Computed properties of CrAg3TeS3 (R3m)

This crystal was modelled from CrAg3Se4 (P-43m; itself a constructed crystal) by replacing Se by S, then replacing 25% of the S by Te in an ordered pattern.

Method
r2SCAN: meta-GGA DFT (our DFT code), gave the structure
HSE06: hybrid DFT (our DFT code), relaxed for itself
PBEsol: plane-wave DFT (our DFT code), relaxed for itself

Computing times, on virtual CPUs of a shared AMD EPYC server
Method | k-points | One run
r2SCAN (our DFT code) | 6×6×6 | 2.3 min on 1 CPU
PBEsol (our DFT code) | 6×6×6 | 82 s on 1 CPU
mBEEF (VASP) | 6×6×6 | not given
HISS (our DFT code) | 5×5×5 | 81 s on 8 CPUs
HSE06 (our DFT code) | 5×5×5 | 1.8 min on 8 CPUs
PBEsol+DMFT (w2dynamics) | 6×6×6 | not given
One run is the wall time to compute the 8-atom cell from scratch, at fixed geometry with those k-points, plus any analysis of its bands, orbitals and charges, which differs between methods. DMFT's k-points and times are for primitive cells, which can have fewer atoms, and one run covers its bands and all the iterations of its loop.

r2SCAN tends to overstate a metal's moments. The formation energy's elemental references include the S8 molecule. HSE06 tends to make a metal's bands too wide and its moments too large, so a GGA is often nearer to measurement. Bulk CrAg3TeS3 was computed with parallel spins. At its relaxed geometry under PBEsol, the lower of two antiparallel starts ends about 35 meV per magnetic atom higher, and no other order was tried. That test may not hold for r2SCAN, which finds much larger moments.

Structure
data_CrAg3TeS3
_symmetry_space_group_name_H-M 'R3m'
_symmetry_Int_Tables_number 160
_cell_length_a 8.891
_cell_length_b 8.891
_cell_length_c 9.923
_cell_angle_alpha 90
_cell_angle_beta 90
_cell_angle_gamma 120
loop_
_atom_site_label
_atom_site_fract_x
_atom_site_fract_y
_atom_site_fract_z
Cr1 0 0 0.5069
Te1 0 0 0.2408
S1 0.0633 0.5316 0.248
Ag1 0.5001 0.0001 0.0028

Stability
At 0 K, r2SCAN finds no imaginary vibration at the zone centre. Its r2SCAN energy of mixing from CrAg3S4 and CrAg3Te4 in the P-43m structure is −8 meV/atom.

Properties
Property | Method and value
Formation energy (eV/atom) | r2SCAN gives −0.230, HSE06 gives −0.172, PBEsol gives −0.146
Spin moment per atom (μB) | r2SCAN gives 0.16, HSE06 gives 0.13, PBEsol gives 0.13
Volume per atom (Å³) | r2SCAN gives 28.30, HSE06 gives 29.87, PBEsol gives 26.45
Bulk modulus (GPa) | PBEsol gives 25

It has no band gap in r2SCAN. It has none in HISS or HSE06 either. Dynamical mean-field theory (PBEsol+DMFT in w2dynamics; U = 4.5 eV and J = 0.7 eV on Cr d; a static U of 3 eV on S p and 2 eV on Te p) describes the paramagnet at 600 K. Such results depend on U and J, and some true Mott insulators stay metals. The paramagnet is a metal whose quasiparticles are damped, so its mass enhancement is rough. It has a mass enhancement of 2.4 and unscreened d moments of up to 1.6 μB.